Relaxed point defects in NaCa3Mn6O16 (Cm)

Each is one defect in a periodic cell, named by the atoms that it adds and removes. Nearby atoms may have rearranged, and its site needn't be the most stable one. Unless it was free, the lattice is the bulk crystal's, which may come from another functional.

One O vacancy (Ca9Mn18Na3O47, net moment 35 μB), relaxed in r2SCAN:
77
Lattice="-3.2775 0 9.245 5.5382 -8.6885 -0.0004 5.5382 8.6885 -0.0004" pbc="T T T"
Mn 5.541 -4.368 0.02
Mn 5.56 -1.382 0.006
Mn 5.547 1.418 0.014
Mn 5.547 4.45 0.04
Mn 5.562 7.255 0.03
O 4.321 -5.788 0.224
O 4.349 0.002 0.172
O 4.363 5.873 0.272
O 4.334 -2.902 0.455
O 9.877 0.108 0.481
O 4.31 2.937 0.454
Ca 7.985 -2.929 1.564
Ca 2.618 -0.044 1.569
Ca 7.976 2.907 1.625
O 6.009 -4.217 1.8
O 6.011 -1.608 1.787
O 0.521 -1.059 1.833
O 5.969 1.615 1.803
O 5.985 4.211 1.819
Mn 4.76 -2.907 2.32
Mn 4.714 2.917 2.308
Mn 10.114 -0.122 2.358
O 3.496 -4.198 2.821
O 3.501 -1.615 2.827
O 8.948 -1.335 2.845
O 9.07 1.306 2.796
O 3.406 1.627 2.818
O 3.472 4.225 2.838
Na 1.397 -2.837 3.092
Na 6.904 0.007 3.113
Na 1.45 3.022 3.214
O 5.154 -2.9 4.173
O -0.425 -0.019 4.155
O 5.113 2.896 4.159
O 5.11 -5.81 4.431
O 5.079 0.014 4.445
O 5.103 5.798 4.461
Mn 3.917 -7.177 4.619
Mn 3.924 -4.404 4.597
Mn 3.917 -1.39 4.605
Mn 3.889 1.397 4.605
Mn 3.914 4.404 4.615
Mn 3.91 7.159 4.665
O 2.713 -5.798 4.791
O 2.7 -0.008 4.798
O 2.708 5.796 4.845
O 2.707 -2.906 5.079
O 8.232 -0.012 5.098
O 2.694 2.914 5.106
Ca 6.383 2.952 6.072
Ca 6.403 -2.884 6.159
Ca 0.896 0.004 6.15
O 4.381 -4.196 6.435
O 4.374 -1.612 6.434
O -1.162 1.292 6.44
O 4.37 1.622 6.432
O 4.382 4.2 6.445
O -1.157 -1.288 6.468
Mn 3.093 -2.91 6.913
Mn -2.423 -0.01 6.907
Mn 3.091 2.923 6.94
O 1.808 -4.21 7.442
O 1.807 -1.616 7.429
O 7.296 1.304 7.363
O 1.802 1.63 7.435
O 7.35 -1.267 7.464
O 1.809 4.229 7.462
Ca -0.214 -2.911 7.73
Ca 5.267 -0.002 7.694
Ca -0.206 2.906 7.708
O 3.499 -2.913 8.798
O -2.067 0.103 8.818
O 3.488 2.928 8.821
O 3.464 0.019 9.037
Mn 2.185 -7.121 9.053
O 3.442 -5.842 9.08
O 3.474 5.863 9.082
